Relaxed structures from a DFT study of the intrinsic stacking fault on (111) in a random zinc-blende CdTe0.5Se0.5 alloy

They can include metastable forms and reference structures, such as a clean host or a free molecule. Learned potentials proposed many of the starting structures, and made any amorphous part.

The alloy (72 Cd, 36 Se and 36 Te atoms), relaxed in r2SCAN:
144
Lattice="13.4558 -7.7687 0 0 15.5374 0 0 -2.5896 21.9822" pbc="T T T"
Cd 8.965 5.162 0.275
Cd 6.566 1.39 0.371
Cd 0.014 5.167 0.411
Cd 4.63 5.208 0.374
Cd 6.792 8.912 0.445
Cd 8.994 -2.557 0.464
Cd 4.473 -2.479 0.496
Cd 2.162 1.185 0.489
Cd 11.237 1.472 0.496
Cd 13.305 5.203 0.493
Cd 11.178 8.928 0.587
Cd 2.441 9.024 0.614
Te 9.021 5.215 3.118
Se 4.391 -2.639 3.178
Se 2.16 1.207 3.175
Te 6.654 1.264 3.18
Se 11.275 1.377 3.176
Te 0.005 5.181 3.233
Te 4.488 5.172 3.19
Se 13.447 5.196 3.161
Se 11.272 -6.517 3.26
Te 8.988 -2.589 3.272
Se 2.269 9.149 3.266
Te 6.727 9.055 3.278
Cd 2.219 -1.339 3.997
Cd 9.033 2.556 4.03
Cd 0.023 10.427 3.994
Cd 6.556 -1.409 4.079
Cd 11.231 -1.113 4.138
Cd 0.021 2.496 4.144
Cd 4.297 2.509 4.113
Cd 11.327 6.494 4.128
Cd 2.261 6.625 4.113
Cd 9.105 -5.256 4.197
Cd 4.423 10.42 4.224
Cd 6.745 6.419 4.305
Se 13.406 -5.194 6.826
Te 2.221 -1.345 6.825
Se 11.223 -1.329 6.806
Te 8.958 2.654 6.849
Se 11.195 6.556 6.793
Te 0.018 10.384 6.823
Se 9.013 -5.223 6.87
Te 6.729 -1.403 6.891
Te 4.43 2.621 6.938
Te 2.268 6.486 6.93
Se 4.534 10.316 6.917
Se 6.736 6.523 6.961
Cd 11.211 -3.89 7.63
Cd 13.367 -7.724 7.689
Cd 9.074 -0.042 7.683
Cd 11.234 4.064 7.734
Cd 8.989 7.77 7.67
Cd 6.78 -4.07 7.808
Cd 13.337 -0.04 7.76
Cd 4.482 -0.022 7.875
Cd 2.066 3.83 7.885
Cd 6.703 4.023 7.904
Cd 4.572 7.822 7.893
Cd 2.365 11.559 7.881
Se 6.657 -3.944 10.49
Te 11.256 -3.864 10.465
Te 0.091 -0.023 10.502
Se 4.485 -0.004 10.527
Te 8.905 -0.002 10.49
Te 8.874 7.742 10.496
Se 2.289 3.901 10.561
Se 6.648 3.939 10.584
Te 11.191 3.93 10.556
Te 0.056 7.76 10.574
Se 4.496 7.788 10.578
Se 2.327 11.635 10.553
Cd 4.515 -2.557 11.321
Cd 11.204 -6.52 11.402
Cd 8.841 -2.679 11.365
Cd 2.378 1.373 11.406
Cd 6.604 1.375 11.358
Cd 4.456 5.233 11.425
Cd 11.192 1.275 11.505
Cd 2.356 9.124 11.473
Cd 6.626 9.119 11.5
Cd 0.129 12.862 11.498
Cd 0.132 5.116 11.566
Cd 8.842 5.132 11.585
Te 4.439 -2.641 14.148
Se 4.474 5.243 14.116
Te 11.183 -6.525 14.21
Te 8.981 -2.622 14.184
Te 2.272 1.339 14.232
Te 6.711 1.366 14.194
Se 13.414 5.086 14.174
Se 0.138 5.221 14.237
Se 2.256 9.046 14.157
Se 6.683 8.999 14.173
Te 11.264 1.346 14.32
Se 8.939 5.208 14.259
Cd 11.395 -3.829 15.03
Cd 0.025 -0.175 15.03
Cd 4.451 7.773 14.97
Cd 6.705 -4.037 15.088
Cd 6.671 4.049 15.075
Cd 0.135 7.742 15.143
Cd 8.835 7.729 15.133
Cd 2.117 11.561 15.059
Cd 8.958 0.01 15.228
Cd 2.338 4.012 15.172
Cd 11.168 4.031 15.219
Cd 4.515 -0.043 15.262
Te 11.296 -3.834 17.843
Te 0.011 -0.062 17.85
Se 13.425 0.006 17.83
Te 4.452 7.723 17.8
Se 8.942 7.713 17.819
Te 6.718 -3.847 17.898
Se 4.526 -0.013 17.927
Se 9.006 0.08 17.896
Se 2.294 3.906 17.851
Te 6.743 3.889 17.901
Se 11.174 3.891 17.914
Te 2.149 11.658 17.887
Cd 11.108 -6.523 18.661
Cd 9.025 -2.44 18.718
Cd 2.329 1.348 18.655
Cd 11.241 1.317 18.73
Cd 0.163 5.262 18.738
Cd 6.794 8.998 18.746
Cd 6.749 1.203 18.771
Cd 9.049 5.236 18.839
Cd 2.139 8.995 18.777
Cd 4.412 -2.519 18.884
Cd 4.419 5.129 18.895
Cd 13.301 5.116 18.959
Se 6.758 1.305 21.442
Se 11.195 1.352 21.434
Te 11.201 -6.585 21.49
Te 8.954 -2.479 21.534
Te 2.322 1.246 21.48
Se 9.012 5.143 21.515
Se 4.405 -2.558 21.561
Se 13.382 5.137 21.626
Se 4.545 5.157 21.559
Te 0.081 5.263 21.559
Te 6.709 9.014 21.553
Te 2.194 9.07 21.592

The alloy (72 Cd, 36 Se and 36 Te atoms), relaxed in r2SCAN:
144
Lattice="13.4558 -7.7687 0 0 15.5374 0 2.2426 1.2948 21.9828" pbc="T T T"
Cd 8.951 5.17 0.281
Cd 13.488 -2.592 0.437
Cd 6.588 1.382 0.378
Cd 4.645 5.201 0.392
Cd 6.79 8.917 0.418
Cd 4.473 -2.477 0.466
Cd 8.989 -2.533 0.46
Cd 2.157 1.178 0.489
Cd 11.238 1.451 0.515
Cd 13.311 5.218 0.491
Cd 11.173 8.912 0.58
Cd 2.438 9.021 0.608
Te 9.014 5.213 3.123
Se 2.16 1.201 3.174
Te 6.663 1.262 3.185
Se 11.275 1.371 3.189
Te 4.497 5.169 3.206
Se 13.445 5.198 3.16
Se 4.39 12.895 3.155
Te 8.989 -2.585 3.269
Te 13.464 -2.588 3.253
Se 11.273 9.018 3.254
Se 2.267 9.148 3.262
Te 6.722 9.058 3.257
Cd 9.038 2.558 4.049
Cd 13.48 2.659 3.994
Cd 2.223 14.191 3.992
Cd 13.48 -5.279 4.145
Cd 6.55 -1.416 4.067
Cd 4.299 2.501 4.11
Cd 11.322 6.493 4.121
Cd 2.267 6.626 4.115
Cd 11.23 -1.118 4.154
Cd 9.1 10.278 4.181
Cd 4.421 10.423 4.218
Cd 6.75 6.435 4.312
Se 13.42 -5.192 6.828
Se 11.231 -1.327 6.82
Te 13.472 2.616 6.826
Se 11.185 6.56 6.785
Te 2.222 14.19 6.82
Te 6.727 -1.405 6.879
Te 4.432 2.616 6.936
Te 8.97 2.66 6.869
Te 2.273 6.486 6.929
Se 4.529 10.322 6.915
Se 9.007 10.314 6.857
Se 6.745 6.543 6.966
Cd 11.209 -3.9 7.605
Cd 9.069 -0.048 7.68
Cd 8.999 7.783 7.701
Cd 13.36 7.808 7.666
Cd 13.349 -0.037 7.773
Cd 11.247 4.081 7.751
Cd 6.778 11.47 7.806
Cd 4.484 -0.03 7.873
Cd 2.081 3.835 7.9
Cd 6.7 4.036 7.881
Cd 4.57 7.827 7.887
Cd 2.357 11.562 7.889
Te 11.243 -3.892 10.439
Se 4.48 -0.018 10.524
Te 8.89 -0.023 10.485
Te 13.527 7.719 10.477
Te 8.895 7.752 10.529
Se 6.654 11.591 10.489
Te 13.537 -0.007 10.586
Se 2.305 3.91 10.578
Se 6.636 3.96 10.56
Te 11.213 3.964 10.574
Se 4.491 7.781 10.571
Se 2.309 11.639 10.565
Cd 2.346 1.355 11.343
Cd 6.594 1.4 11.307
Cd 4.505 12.964 11.331
Cd 8.85 -2.705 11.37
Cd 11.188 1.286 11.427
Cd 13.554 -2.676 11.528
Cd 4.471 5.249 11.48
Cd 11.238 9.018 11.453
Cd 2.386 9.139 11.501
Cd 6.614 9.111 11.483
Cd 8.827 5.121 11.584
Cd 13.604 5.112 11.59
Te 6.689 1.41 14.138
Te 9.002 -2.661 14.193
Se 13.524 -2.59 14.194
Te 2.2 1.308 14.161
Te 11.258 1.367 14.233
Se 4.505 5.273 14.184
Se 6.657 8.984 14.153
Se 2.314 9.068 14.188
Te 4.436 12.874 14.159
Se 13.461 5.141 14.276
Se 8.912 5.196 14.257
Te 11.226 9.01 14.268
Cd 13.598 -0.04 14.958
Cd 2.312 3.988 15.023
Cd 4.481 -0.011 15.127
Cd 8.936 0.016 15.083
Cd 8.831 7.743 15.056
Cd 4.473 7.789 15.118
Cd 6.713 11.474 15.075
Cd 11.377 -3.856 15.185
Cd 6.684 4.029 15.188
Cd 11.173 4.044 15.152
Cd 2.132 11.559 15.177
Cd 13.487 7.631 15.265
Te 13.522 0.028 17.788
Te 2.261 3.862 17.841
Se 11.239 4.001 17.837
Se 4.511 7.771 17.81
Se 11.248 -3.925 17.859
Te 4.425 0.007 17.941
Te 8.951 0.065 17.901
Se 6.751 3.917 17.868
Se 13.437 7.712 17.949
Te 8.97 7.755 17.89
Se 2.158 11.64 17.853
Te 6.698 11.583 17.883
Cd 9.066 -2.639 18.721
Cd 13.385 -2.613 18.739
Cd 11.275 1.475 18.656
Cd 4.571 5.244 18.689
Cd 2.379 9.109 18.72
Cd 8.981 5.083 18.77
Cd 13.454 5.165 18.807
Cd 11.3 9.097 18.797
Cd 4.35 12.859 18.767
Cd 2.097 1.245 18.919
Cd 6.668 1.427 18.888
Cd 6.638 8.966 18.899
Se 9.003 5.179 21.44
Te 13.455 -2.691 21.544
Te 8.962 -2.629 21.536
Te 11.209 1.414 21.488
Te 4.574 5.131 21.503
Se 13.43 5.227 21.488
Se 11.251 9.024 21.488
Te 2.323 9.142 21.546
Se 6.656 1.343 21.565
Se 6.783 9.026 21.563
Se 15.622 9.03 21.6
Te 4.428 12.951 21.587

The alloy (72 Cd, 36 Se and 36 Te atoms), relaxed in r2SCAN:
144
Lattice="13.4558 -7.7687 0 0 15.5374 0 -2.2426 1.2948 21.982" pbc="T T T"
Cd 8.956 5.158 0.303
Cd 6.564 1.39 0.388
Cd 0.025 5.189 0.404
Cd 4.64 5.211 0.391
Cd 6.786 8.921 0.44
Cd 4.477 -2.471 0.481
Cd 8.986 -2.545 0.455
Cd 2.151 1.172 0.483
Cd 11.255 1.455 0.504
Cd 13.304 5.22 0.492
Cd 11.187 8.915 0.581
Cd 2.434 9.011 0.596
Te 9.02 5.209 3.14
Se 2.159 1.202 3.169
Te 6.656 1.262 3.193
Se 11.282 1.371 3.181
Te 0.011 5.187 3.227
Te 4.494 5.168 3.204
Se 4.394 12.897 3.167
Se -0.009 12.968 3.161
Te 8.987 -2.589 3.265
Se 11.278 9.017 3.256
Se 2.266 9.146 3.251
Te 6.727 9.058 3.273
Cd 9.04 2.547 4.044
Cd 0.027 10.429 3.996
Cd 2.224 14.195 3.994
Cd 6.555 -1.415 4.081
Cd 11.23 -1.121 4.139
Cd 0.025 2.501 4.135
Cd 4.294 2.502 4.119
Cd 11.329 6.494 4.13
Cd 2.266 6.628 4.111
Cd 9.11 -5.257 4.188
Cd 4.417 10.418 4.216
Cd 6.746 6.428 4.31
Se 11.22 -1.33 6.806
Se -0.042 2.583 6.819
Se 11.188 6.559 6.793
Te 0.013 10.39 6.828
Te 2.22 14.193 6.821
Te 6.727 -1.406 6.893
Te 4.427 2.617 6.945
Te 8.958 2.651 6.863
Te 2.277 6.496 6.926
Se 4.525 10.314 6.913
Se 9.017 10.316 6.863
Se 6.735 6.535 6.963
Cd 11.215 -3.891 7.629
Cd 9.072 -0.048 7.696
Cd 11.23 4.073 7.745
Cd -0.117 7.727 7.748
Cd 8.988 7.777 7.679
Cd -0.092 15.587 7.669
Cd 6.776 11.459 7.793
Cd 4.481 -0.029 7.881
Cd 2.07 3.845 7.886
Cd 6.699 4.034 7.893
Cd 4.576 7.826 7.911
Cd 2.361 11.563 7.886
Te 11.263 -3.87 10.465
Te 0.079 -0.029 10.479
Se 4.484 -0.015 10.533
Te 8.904 -0.019 10.502
Te 8.867 7.746 10.505
Se 6.653 11.573 10.476
Se 2.296 3.923 10.562
Te 11.182 3.948 10.569
Se 6.643 3.964 10.573
Te 0.069 7.743 10.559
Se 4.513 7.782 10.597
Se 2.324 11.636 10.56
Cd 4.528 -2.576 11.329
Cd 2.361 1.381 11.348
Cd 6.602 1.402 11.314
Cd 8.833 -2.713 11.357
Cd 11.202 9.012 11.401
Cd 11.211 1.278 11.459
Cd 4.461 5.234 11.477
Cd 2.365 9.116 11.455
Cd 6.632 9.122 11.543
Cd 0.13 12.87 11.512
Cd 0.129 5.109 11.589
Cd 8.826 5.143 11.614
Te 6.707 1.425 14.144
Se 2.274 9.02 14.136
Te 8.968 -2.678 14.176
Te 2.221 1.358 14.167
Se 4.479 5.247 14.179
Se 6.692 9.004 14.221
Te 11.166 8.992 14.21
Se -0.023 12.884 14.19
Te 4.473 12.864 14.159
Te 11.303 1.35 14.269
Se 0.124 5.202 14.263
Se 8.916 5.235 14.292
Cd 8.958 0 15.038
Cd 4.461 7.786 15.024
Cd 2.124 11.531 15.021
Cd 11.386 -3.865 15.056
Cd 4.485 -0.012 15.1
Cd 0.155 7.734 15.138
Cd 0.015 15.395 15.075
Cd 2.332 3.99 15.194
Cd 11.162 4.038 15.155
Cd 6.678 4.059 15.173
Cd 8.838 7.749 15.221
Cd 6.717 11.481 15.208
Se 11.139 3.931 17.838
Se 6.753 3.996 17.849
Se 0.057 7.762 17.828
Te 2.185 11.589 17.84
Te 11.245 -3.906 17.869
Te 4.483 0.048 17.911
Te 9.006 0.034 17.852
Se 2.3 3.904 17.873
Se 8.918 7.74 17.916
Te 4.506 7.754 17.862
Se 6.723 11.567 17.874
Te -0.055 15.538 17.901
Cd 8.873 -2.64 18.709
Cd 11.362 1.373 18.65
Cd 6.77 1.487 18.716
Cd 0.118 5.233 18.694
Cd 4.549 12.876 18.719
Cd 4.508 5.093 18.785
Cd 8.964 5.197 18.788
Cd -0.127 12.88 18.798
Cd 2.189 1.407 18.871
Cd 2.18 8.977 18.883
Cd 11.065 8.999 18.889
Cd 6.801 9.079 18.859
Te 8.964 -2.698 21.525
Te 6.712 1.422 21.534
Te 0.091 5.128 21.507
Se 4.516 5.186 21.45
Se 8.944 5.232 21.474
Se 6.764 9.018 21.53
Te -2.159 9.15 21.496
Te 4.466 12.903 21.535
Se 2.164 1.339 21.552
Se 2.306 9.033 21.551
Se 11.136 9.022 21.579
Te -0.054 12.956 21.608

The alloy (72 Cd, 36 Se and 36 Te atoms), relaxed in r2SCAN:
144
Lattice="13.4558 -7.7687 0 0 15.5374 0 2.2426 1.2948 21.9836" pbc="T T T"
Cd 6.578 1.395 0.34
Cd 4.614 5.215 0.339
Cd 8.937 5.167 0.347
Cd 8.993 -2.546 0.425
Cd 13.481 -2.579 0.536
Cd 4.493 -2.457 0.497
Cd 2.187 1.189 0.518
Cd 11.199 1.434 0.543
Cd 13.311 5.216 0.463
Cd 6.806 8.917 0.462
Cd 11.193 8.905 0.497
Cd 2.416 9.013 0.54
Se 13.449 5.202 3.141
Te 8.99 -2.591 3.241
Se 2.173 1.202 3.193
Te 6.663 1.266 3.154
Se 11.26 1.364 3.21
Te 4.486 5.178 3.166
Te 9.013 5.213 3.175
Se 11.279 9.012 3.195
Se 2.261 9.148 3.209
Se 4.398 12.909 3.177
Te 13.465 -2.584 3.329
Te 6.728 9.059 3.285
Cd 13.482 2.66 3.969
Cd 2.218 14.19 4.004
Cd 13.469 -5.301 4.141
Cd 6.569 -1.403 4.069
Cd 4.315 2.518 4.102
Cd 9.022 2.548 4.067
Cd 11.338 6.506 4.118
Cd 2.284 6.649 4.119
Cd 11.206 -1.121 4.177
Cd 9.126 10.277 4.165
Cd 4.405 10.419 4.196
Cd 6.725 6.428 4.317
Se 13.406 -5.206 6.827
Se 11.211 -1.332 6.842
Te 13.473 2.614 6.801
Se 11.198 6.564 6.784
Se 9.017 10.309 6.841
Te 2.217 14.193 6.833
Te 6.734 -1.397 6.88
Te 4.439 2.626 6.925
Te 8.956 2.648 6.885
Te 2.275 6.503 6.931
Se 4.52 10.312 6.895
Se 6.731 6.539 6.971
Cd 11.208 -3.906 7.628
Cd 9.065 -0.048 7.733
Cd 11.244 4.073 7.721
Cd 8.996 7.774 7.675
Cd 13.362 7.809 7.709
Cd 13.338 -0.034 7.761
Cd 6.776 11.461 7.758
Cd 4.486 -0.02 7.862
Cd 2.071 3.839 7.854
Cd 6.699 4.04 7.904
Cd 4.57 7.832 7.915
Cd 2.357 11.554 7.877
Se 6.646 11.582 10.44
Te 11.243 -3.897 10.463
Se 4.496 0.005 10.514
Te 8.894 -0.027 10.539
Se 2.3 3.922 10.53
Te 11.221 3.947 10.546
Te 8.885 7.732 10.503
Te 13.535 7.74 10.521
Te 13.52 -0.006 10.574
Se 6.643 3.968 10.582
Se 4.496 7.786 10.598
Se 2.32 11.628 10.55
Cd 2.376 1.391 11.34
Cd 6.603 1.414 11.34
Cd 4.516 12.977 11.281
Cd 8.824 -2.734 11.361
Cd 13.572 -2.669 11.517
Cd 11.196 1.292 11.469
Cd 13.607 5.097 11.543
Cd 4.45 5.236 11.47
Cd 11.198 9.003 11.455
Cd 2.363 9.126 11.493
Cd 6.635 9.125 11.478
Cd 8.861 5.11 11.581
Se 6.699 9.003 14.145
Te 4.449 12.896 14.1
Te 8.947 -2.696 14.179
Se 13.553 -2.572 14.178
Te 2.27 1.36 14.157
Te 6.698 1.43 14.176
Se 13.455 5.127 14.222
Se 4.461 5.246 14.168
Se 8.962 5.203 14.248
Se 2.27 9.039 14.179
Te 11.263 1.364 14.277
Te 11.169 8.987 14.269
Cd 11.315 -1.37 14.976
Cd 6.71 6.468 14.977
Cd 4.506 10.219 15.016
Cd 13.433 -5.077 15.079
Cd 6.697 -1.237 15.071
Cd 2.27 6.51 15.067
Cd 2.144 14.227 15.066
Cd 13.637 2.632 15.161
Cd 8.963 2.72 15.23
Cd 4.458 2.771 15.241
Cd 11.238 6.312 15.187
Cd 8.816 10.217 15.24
Te 11.239 -1.285 17.796
Se 13.466 2.621 17.841
Se 2.247 6.506 17.756
Te 6.745 6.457 17.809
Te 4.494 10.301 17.834
Te 13.455 -5.203 17.895
Te 6.753 -1.219 17.884
Se 4.485 2.639 17.915
Se 8.947 2.636 17.902
Se 11.224 6.396 17.888
Se 8.981 10.26 17.914
Te 2.173 14.264 17.89
Cd 11.212 1.409 18.622
Cd 8.998 -2.729 18.723
Cd 13.574 -2.523 18.728
Cd 4.376 5.191 18.694
Cd 2.136 9.01 18.722
Cd 6.718 1.453 18.843
Cd 9.046 5.143 18.773
Cd 11.155 8.941 18.796
Cd 4.475 12.943 18.787
Cd 2.346 1.36 18.905
Cd 13.373 5.104 18.859
Cd 6.8 9.073 18.886
Se 9.001 5.208 21.444
Te 13.494 -2.671 21.538
Se 6.657 1.343 21.531
Te 11.187 1.402 21.46
Te 4.523 5.135 21.512
Se 13.402 5.215 21.536
Se 11.231 8.994 21.492
Se 6.811 9.054 21.55
Te 8.95 12.894 21.542
Se 2.226 1.266 21.586
Te 2.265 9.121 21.551
Te 4.455 12.973 21.604

The alloy (72 Cd, 36 Se and 36 Te atoms), relaxed in r2SCAN:
144
Lattice="13.4558 -7.7687 0 0 15.5374 0 -2.2426 1.2948 21.983" pbc="T T T"
Cd 8.942 5.153 0.309
Cd 9.006 -2.55 0.431
Cd 6.574 1.412 0.362
Cd 0.019 5.192 0.438
Cd 4.625 5.249 0.41
Cd 6.762 8.922 0.423
Cd 4.472 -2.475 0.518
Cd 2.167 1.153 0.451
Cd 11.226 1.448 0.538
Cd 13.324 5.214 0.498
Cd 11.217 8.894 0.57
Cd 2.415 9.023 0.553
Se 2.161 1.196 3.148
Te 8.994 -2.59 3.246
Te 6.66 1.269 3.171
Se 11.265 1.366 3.207
Te 4.491 5.185 3.216
Te 9.014 5.205 3.151
Se 11.287 9.009 3.244
Se 2.262 9.151 3.216
Se 4.385 12.901 3.192
Se -0.001 12.969 3.163
Te 0.002 5.187 3.256
Te 6.717 9.056 3.26
Cd 0.026 10.424 3.978
Cd 2.218 14.206 4.017
Cd 6.565 -1.409 4.062
Cd 0.031 2.489 4.133
Cd 4.293 2.503 4.09
Cd 9.027 2.549 4.069
Cd 11.329 6.49 4.127
Cd 2.258 6.644 4.108
Cd 11.22 -1.124 4.169
Cd 9.11 10.274 4.159
Cd 4.409 10.411 4.21
Cd 6.749 6.436 4.323
Se 11.217 -1.332 6.833
Se -0.04 2.57 6.818
Se 11.196 6.562 6.791
Se 9.018 10.31 6.837
Te 0.017 10.381 6.809
Te 2.221 14.196 6.842
Te 6.735 -1.402 6.876
Te 4.432 2.62 6.918
Te 8.958 2.647 6.886
Te 2.271 6.502 6.922
Se 4.522 10.311 6.905
Se 6.738 6.539 6.975
Cd 11.213 -3.906 7.617
Cd 9.066 -0.051 7.725
Cd 11.244 4.073 7.728
Cd 8.998 7.779 7.681
Cd -0.093 15.583 7.702
Cd -0.116 7.731 7.766
Cd 6.78 11.46 7.763
Cd 4.494 -0.019 7.871
Cd 2.075 3.843 7.859
Cd 6.692 4.034 7.896
Cd 4.569 7.827 7.91
Cd 2.355 11.554 7.88
Se 6.649 11.576 10.444
Te 11.253 -3.892 10.453
Te 0.078 -0.033 10.516
Se 4.496 0.002 10.523
Te 8.887 -0.027 10.532
Se 2.298 3.928 10.535
Te 8.88 7.744 10.506
Te 11.212 3.947 10.55
Se 6.632 3.966 10.577
Te 0.066 7.758 10.578
Se 4.493 7.786 10.596
Se 2.313 11.625 10.553
Cd 4.515 -2.569 11.274
Cd 2.371 1.394 11.332
Cd 8.832 -2.736 11.352
Cd 6.6 1.416 11.353
Cd 11.202 9.009 11.445
Cd 11.193 1.286 11.455
Cd 0.118 5.101 11.538
Cd 4.448 5.242 11.478
Cd 2.362 9.123 11.498
Cd 6.626 9.122 11.493
Cd 0.143 12.861 11.549
Cd 8.846 5.118 11.566
Te 2.266 1.376 14.149
Te 4.455 12.876 14.091
Te 8.962 -2.704 14.169
Te 6.696 1.437 14.19
Se 0.108 5.2 14.201
Se 8.951 5.217 14.231
Se 4.458 5.264 14.178
Se 2.274 9.028 14.186
Se 6.688 8.994 14.163
Se -0.007 12.885 14.229
Te 11.276 1.357 14.26
Te 11.172 8.99 14.257
Cd 11.319 -1.369 14.987
Cd 6.706 -1.25 15.04
Cd 6.708 6.462 15.017
Cd 4.497 10.209 15.048
Cd 2.153 14.234 15.015
Cd -0.03 2.692 15.094
Cd 2.273 6.514 15.119
Cd 8.99 2.733 15.19
Cd 4.447 2.794 15.239
Cd 11.224 6.316 15.17
Cd 8.814 10.207 15.229
Cd 0.189 10.384 15.168
Te 11.237 -1.275 17.807
Te 6.766 -1.233 17.849
Se 2.254 6.515 17.815
Se 0.026 10.357 17.848
Te 2.182 14.275 17.832
Te -0.033 2.564 17.911
Se 4.468 2.676 17.912
Se 9.008 2.671 17.859
Te 6.755 6.441 17.856
Se 11.192 6.405 17.869
Se 8.976 10.244 17.901
Te 4.483 10.286 17.87
Cd 9.005 -2.75 18.702
Cd 4.47 -2.58 18.749
Cd 11.217 1.412 18.669
Cd 6.76 1.483 18.677
Cd 0.107 5.245 18.743
Cd -0.092 12.879 18.744
Cd 9.061 5.137 18.85
Cd 4.384 5.208 18.774
Cd 11.131 8.925 18.834
Cd 2.137 9.014 18.818
Cd 2.332 1.356 18.871
Cd 6.81 9.07 18.905
Se 4.484 5.222 21.445
Te 8.99 -2.719 21.522
Te 6.707 1.417 21.501
Te 11.255 1.382 21.515
Se 8.948 5.228 21.527
Se 2.285 9.046 21.5
Se 11.156 9 21.536
Se 2.196 1.318 21.552
Te 0.088 5.134 21.553
Se 6.762 9.017 21.568
Te 4.458 12.918 21.563
Te -0.044 12.968 21.566

The alloy (72 Cd, 36 Se and 36 Te atoms), relaxed in r2SCAN:
144
Lattice="13.4558 -7.7687 0 0 15.5374 0 0 -2.5896 21.9824" pbc="T T T"
Cd 6.584 1.408 0.308
Cd 8.952 5.179 0.33
Cd 0.014 5.153 0.424
Cd 4.625 5.255 0.379
Cd 6.782 8.928 0.411
Cd 9.019 -2.589 0.498
Cd 4.465 -2.496 0.525
Cd 2.157 1.165 0.485
Cd 11.218 1.459 0.495
Cd 13.312 5.21 0.488
Cd 11.193 8.915 0.562
Cd 2.445 9.041 0.595
Te 6.663 1.271 3.133
Se 11.282 -6.525 3.238
Se 4.387 -2.642 3.197
Te 13.453 -2.594 3.245
Se 2.159 1.2 3.172
Se 11.261 1.371 3.178
Te 4.49 5.188 3.192
Te 9.016 5.214 3.163
Se 2.269 9.154 3.248
Se -0.001 12.968 3.156
Te 8.997 -2.602 3.295
Te 6.722 9.056 3.252
Cd 2.218 -1.337 4.017
Cd 0.017 10.424 3.973
Cd 6.561 -1.394 4.057
Cd 0.023 2.488 4.147
Cd 4.306 2.508 4.078
Cd 9.025 2.546 4.053
Cd 11.336 6.496 4.128
Cd 2.254 6.632 4.101
Cd 9.108 -5.281 4.184
Cd 11.231 -1.112 4.16
Cd 4.422 10.411 4.225
Cd 6.739 6.438 4.32
Se 13.408 -5.198 6.829
Te 2.222 -1.339 6.843
Se 11.22 -1.327 6.827
Se 11.198 6.566 6.793
Te 0.015 10.386 6.804
Se 9.016 -5.233 6.857
Te 6.732 -1.394 6.873
Te 4.434 2.626 6.907
Te 8.957 2.65 6.871
Te 2.266 6.498 6.918
Se 4.528 10.313 6.915
Se 6.732 6.539 6.974
Cd 11.208 -3.897 7.625
Cd 13.365 -7.724 7.709
Cd 9.068 -0.046 7.714
Cd 11.241 4.074 7.722
Cd 8.994 7.77 7.69
Cd 6.783 -4.068 7.77
Cd 13.34 -0.03 7.762
Cd 4.493 -0.009 7.867
Cd 2.075 3.839 7.859
Cd 6.695 4.032 7.894
Cd 4.561 7.826 7.908
Cd 2.355 11.555 7.877
Se 6.656 -3.957 10.45
Te 11.242 -3.896 10.462
Te 0.085 -0.034 10.522
Se 4.502 0.011 10.52
Te 8.895 -0.02 10.523
Se 2.294 3.915 10.535
Te 11.216 3.946 10.545
Te 8.877 7.728 10.515
Se 6.634 3.956 10.575
Te 0.063 7.767 10.573
Se 4.483 7.787 10.592
Se 2.324 11.62 10.551
Cd 4.52 -2.559 11.262
Cd 11.201 -6.539 11.442
Cd 8.83 -2.718 11.365
Cd 2.377 1.385 11.359
Cd 6.611 1.409 11.367
Cd 11.194 1.292 11.466
Cd 0.113 5.107 11.513
Cd 4.446 5.238 11.453
Cd 2.356 9.124 11.514
Cd 6.621 9.119 11.483
Cd 0.153 12.855 11.536
Cd 8.848 5.099 11.574
Te 4.458 -2.638 14.078
Se 4.458 5.262 14.15
Te 8.952 -2.659 14.183
Te 2.283 1.354 14.177
Te 6.717 1.426 14.207
Se 0.101 5.224 14.174
Se 8.95 5.186 14.24
Se 2.252 9.038 14.204
Se 6.675 8.995 14.151
Se 0.003 12.871 14.215
Te 11.177 -6.558 14.254
Te 11.266 1.369 14.274
Cd 13.436 -5.053 15.04
Cd 11.325 -1.35 15.004
Cd 6.709 6.454 14.985
Cd 4.486 10.237 15.016
Cd 2.148 -1.336 15.051
Cd 6.68 -1.245 15.111
Cd 11.234 6.287 15.14
Cd 2.28 6.508 15.096
Cd 8.812 -5.304 15.163
Cd 4.476 2.803 15.226
Cd 0.162 10.391 15.215
Cd 8.988 2.717 15.269
Se 8.977 -5.25 17.829
Te 13.444 -5.153 17.849
Te 11.251 -1.257 17.828
Te 6.753 6.418 17.82
Se 11.216 6.353 17.837
Se 2.275 6.488 17.792
Te 4.456 10.329 17.832
Te 2.166 -1.327 17.874
Te 6.711 -1.25 17.928
Se 9.001 2.643 17.943
Se 13.435 2.603 17.901
Se 4.518 2.701 17.898
Cd 11.143 -6.624 18.626
Cd 9.012 -2.727 18.704
Cd 2.358 1.356 18.702
Cd 2.129 8.995 18.729
Cd 6.798 9.077 18.75
Cd 11.212 1.392 18.797
Cd 6.744 1.464 18.77
Cd 4.395 5.219 18.824
Cd 9.061 5.152 18.843
Cd 0.124 5.27 18.779
Cd 4.437 -2.609 18.922
Cd 13.348 5.107 18.89
Se 6.752 1.358 21.445
Te 11.215 -6.602 21.464
Te 8.957 -2.532 21.52
Te 2.337 1.239 21.524
Se 11.176 1.363 21.494
Se 9.008 5.138 21.521
Se 4.536 5.185 21.502
Se 4.412 -2.58 21.59
Se 13.389 5.13 21.573
Te 0.076 5.257 21.596
Te 6.713 9.041 21.559
Te 2.19 9.079 21.555
